Relaxed structures: R-3m RbSmO2(0001) on I41/amd TaBO4(100)

6 cells of RbSmO2(0001) on 2 of TaBO4(100), with [1-100] along [010]; the film is strained by +2.4% and +0.3% in the plane and −0.5% along its normal. The learned potential PET-MAD placed the film on the substrate, for up to three pairs of terminations. DFT then relaxed up to 6 Å on each side of the interface, with the rest of the substrate held and the rest of the film rigid, and the same atoms of each slab alone.

The interface (24 B, 132 O, 18 Rb, 18 Sm and 24 Ta atoms), relaxed in r2SCAN+rVV10:
216
Lattice="0 6.2031 0 -10.9728 0 0 0 0 53.76" pbc="T T F"
O -5.777 0 7.318
O -0.29 0 7.318
O -6.567 3.1 7.317
O -1.08 3.1 7.317
O -7.854 1.083 8.268
O -2.368 1.083 8.268
O -9.975 2.015 8.266
O -4.489 2.015 8.266
B -5.508 3.099 8.274
B -0.021 3.099 8.274
O -9.976 4.185 8.264
O -4.489 4.185 8.264
O -7.853 5.117 8.268
O -2.366 5.117 8.268
B -6.835 6.201 8.276
B -1.348 6.201 8.276
Ta -8.14 3.101 8.449
Ta -2.653 3.101 8.449
Ta -9.689 6.201 8.45
Ta -4.203 6.201 8.45
O -5.947 6.202 9.549
O -0.46 6.202 9.549
O -6.396 3.1 9.55
O -0.909 3.1 9.55
O -8.626 3.103 10.402
O -3.14 3.103 10.402
O -9.203 6.202 10.402
O -3.717 6.202 10.402
Ta -5.496 0 11.518
Ta -0.01 0 11.518
O -7.279 1.11 11.526
O -1.793 1.11 11.526
O -10.55 1.991 11.528
O -5.064 1.991 11.528
B -9.596 3.101 11.522
Ta -6.847 3.101 11.517
B -4.11 3.101 11.522
Ta -1.361 3.101 11.517
O -10.551 4.211 11.527
O -5.064 4.211 11.527
O -7.28 5.092 11.527
O -1.793 5.092 11.527
B -8.233 6.202 11.522
B -2.747 6.202 11.522
O -9.191 0 12.63
O -3.704 0 12.63
O -8.64 3.102 12.63
O -3.154 3.102 12.63
O -5.897 0 13.51
O -0.411 0 13.51
O -6.447 3.102 13.51
O -0.961 3.102 13.51
Ta -9.601 0 14.62
B -6.858 0 14.62
Ta -4.115 0 14.62
B -1.372 0 14.62
O -7.819 1.111 14.62
O -2.333 1.111 14.62
O -10.012 1.991 14.62
O -4.526 1.991 14.62
Ta -8.23 3.102 14.62
B -5.486 3.102 14.62
Ta -2.743 3.102 14.62
B 0 3.102 14.62
O -10.012 4.212 14.62
O -4.526 4.212 14.62
O -7.819 5.093 14.62
O -2.333 5.093 14.62
O -5.897 0 15.731
O -0.411 0 15.731
O -6.447 3.102 15.731
O -0.961 3.102 15.731
O -9.191 0 16.611
O -3.704 0 16.611
O -8.64 3.102 16.611
O -3.154 3.102 16.611
B -8.23 0 17.722
Ta -5.486 0 17.722
B -2.743 0 17.722
Ta 0 0 17.722
O -7.269 1.111 17.722
O -1.782 1.111 17.722
O -10.562 1.991 17.722
O -5.076 1.991 17.722
B -9.601 3.102 17.722
Ta -6.858 3.102 17.722
B -4.115 3.102 17.722
Ta -1.372 3.102 17.722
O -10.562 4.212 17.722
O -5.076 4.212 17.722
O -7.269 5.093 17.722
O -1.782 5.093 17.722
O -9.191 0 18.833
O -3.704 0 18.833
O -8.64 3.102 18.833
O -3.154 3.102 18.833
O -5.897 0 19.713
O -0.411 0 19.713
O -6.447 3.102 19.713
O -0.961 3.102 19.713
Ta -9.587 -0.001 20.823
B -6.855 0 20.815
Ta -4.101 -0.001 20.822
B -1.368 -0.001 20.815
O -7.808 1.112 20.826
O -2.321 1.112 20.825
O -10.023 1.99 20.825
O -4.537 1.99 20.825
Ta -8.244 3.102 20.823
B -5.489 3.102 20.815
Ta -2.757 3.102 20.822
B -0.002 3.102 20.814
O -10.022 4.213 20.821
O -4.536 4.213 20.819
O -7.809 5.092 20.821
O -2.321 5.092 20.819
O -6.467 3.107 21.944
O -0.98 3.106 21.945
O -5.878 6.199 21.945
O -0.39 6.197 21.945
O -8.695 3.108 22.813
O -3.208 3.114 22.808
O -9.135 6.197 22.813
O -3.649 6.191 22.808
Ta -10.9 0.006 23.893
Ta -5.415 0.005 23.891
Ta -6.929 3.096 23.892
Ta -1.441 3.097 23.891
B -2.772 0.001 24.061
O -7.231 1.084 24.089
O -1.744 1.085 24.073
O -10.598 2.018 24.089
O -5.113 2.017 24.074
B -9.569 3.103 24.07
B -4.084 3.101 24.061
O -10.608 4.181 24.108
O -5.12 4.181 24.111
O -7.221 5.123 24.107
O -1.736 5.124 24.111
B -8.26 6.201 24.069
O -3.824 0 25.034
O -8.519 3.113 25.045
O -3.033 3.103 25.035
O -9.31 6.191 25.044
Rb -10.754 4.631 27.608
Rb -3.492 4.648 27.571
Rb -7.233 4.665 27.601
O -8.988 5.721 29.447
O -5.342 5.733 29.432
O -1.651 5.729 29.433
O -10.807 2.797 29.58
O -7.161 2.801 29.578
O -3.496 2.792 29.591
Sm -10.813 0.659 30.532
Sm -7.152 0.663 30.532
Sm -3.496 0.66 30.516
Sm -8.983 3.736 30.715
Sm -5.326 3.743 30.685
Sm -1.67 3.741 30.69
O -5.327 1.624 31.75
O -8.982 1.623 31.762
O -1.669 1.623 31.752
O -10.814 4.821 31.836
O -7.152 4.822 31.834
O -3.497 4.826 31.823
Rb -10.812 2.705 33.845
Rb -7.154 2.705 33.845
Rb -3.497 2.705 33.845
Rb -8.983 5.806 33.845
Rb -5.325 5.806 33.845
Rb -1.668 5.806 33.845
O -10.812 0.634 35.912
O -7.154 0.634 35.912
O -3.497 0.634 35.912
O -8.983 3.736 35.912
O -5.325 3.736 35.912
O -1.668 3.736 35.912
Sm -8.983 1.671 37.078
Sm -5.325 1.671 37.078
Sm -1.668 1.671 37.078
Sm -10.812 4.773 37.078
Sm -7.154 4.773 37.078
Sm -3.496 4.773 37.078
O -10.812 2.708 38.245
O -7.154 2.708 38.245
O -3.496 2.708 38.245
O -8.983 5.81 38.245
O -5.325 5.81 38.245
O -1.668 5.81 38.245
Rb -10.812 0.637 40.312
Rb -7.154 0.637 40.312
Rb -3.497 0.637 40.312
Rb -8.983 3.739 40.312
Rb -5.325 3.739 40.312
Rb -1.668 3.739 40.312
O -10.818 4.724 42.34
O -7.16 4.724 42.34
O -3.502 4.724 42.34
O -8.988 1.701 42.392
O -5.331 1.701 42.392
O -1.673 1.701 42.392
Sm -8.99 5.812 43.42
Sm -5.332 5.812 43.42
Sm -1.675 5.812 43.42
Sm -10.822 2.675 43.542
Sm -7.164 2.675 43.542
Sm -3.506 2.675 43.542
O -10.817 0.568 44.484
O -7.159 0.568 44.484
O -3.502 0.568 44.484
O -8.986 3.811 44.613
O -5.328 3.811 44.613
O -1.671 3.811 44.613
Rb -10.812 4.891 46.41
Rb -7.154 4.891 46.41
Rb -3.496 4.891 46.41

The strained slab of R-3m RbSmO2(0001) alone (36 O, 18 Rb and 18 Sm atoms), relaxed in r2SCAN+rVV10:
72
Lattice="0 6.2031 0 -10.9728 0 0 0 0 32" pbc="T T F"
Rb -10.805 4.64 6.609
Rb -7.147 4.64 6.61
Rb -3.49 4.64 6.609
O -8.977 5.717 8.325
O -5.317 5.716 8.325
O -1.661 5.716 8.325
O -10.804 2.795 8.482
O -7.146 2.795 8.482
O -3.489 2.795 8.482
Sm -10.804 0.667 9.459
Sm -7.147 0.669 9.46
Sm -3.489 0.668 9.46
Sm -8.976 3.742 9.629
Sm -5.318 3.742 9.628
Sm -1.661 3.741 9.628
O -8.975 1.62 10.663
O -5.318 1.62 10.663
O -1.661 1.62 10.663
O -10.804 4.829 10.739
O -7.148 4.829 10.739
O -3.489 4.828 10.739
Rb -10.804 2.706 12.767
Rb -7.146 2.706 12.767
Rb -3.489 2.706 12.767
Rb -8.975 5.808 12.767
Rb -5.318 5.808 12.767
Rb -1.66 5.808 12.767
O -10.804 0.635 14.834
O -7.146 0.635 14.834
O -3.489 0.635 14.834
O -8.975 3.736 14.834
O -5.317 3.736 14.834
O -1.66 3.736 14.834
Sm -8.975 1.672 16.001
Sm -5.317 1.672 16.001
Sm -1.66 1.672 16.001
Sm -10.804 4.774 16.001
Sm -7.146 4.774 16.001
Sm -3.489 4.774 16.001
O -10.804 2.709 17.168
O -7.146 2.709 17.168
O -3.489 2.709 17.168
O -8.975 5.811 17.168
O -5.317 5.811 17.168
O -1.66 5.811 17.168
Rb -10.804 0.638 19.235
Rb -7.146 0.638 19.235
Rb -3.489 0.638 19.235
Rb -8.975 3.74 19.235
Rb -5.318 3.74 19.235
Rb -1.66 3.74 19.235
O -8.98 1.702 21.314
O -5.323 1.702 21.314
O -1.665 1.702 21.314
O -10.81 4.725 21.262
O -7.152 4.725 21.262
O -3.495 4.725 21.262
Sm -8.982 5.813 22.342
Sm -5.324 5.813 22.342
Sm -1.667 5.813 22.342
Sm -10.814 2.676 22.464
Sm -7.156 2.676 22.464
Sm -3.499 2.676 22.464
O -10.809 0.569 23.406
O -7.152 0.569 23.406
O -3.494 0.569 23.406
O -8.978 3.812 23.535
O -5.32 3.812 23.535
O -1.663 3.812 23.535
Rb -10.804 4.892 25.333
Rb -7.146 4.892 25.333
Rb -3.489 4.892 25.333
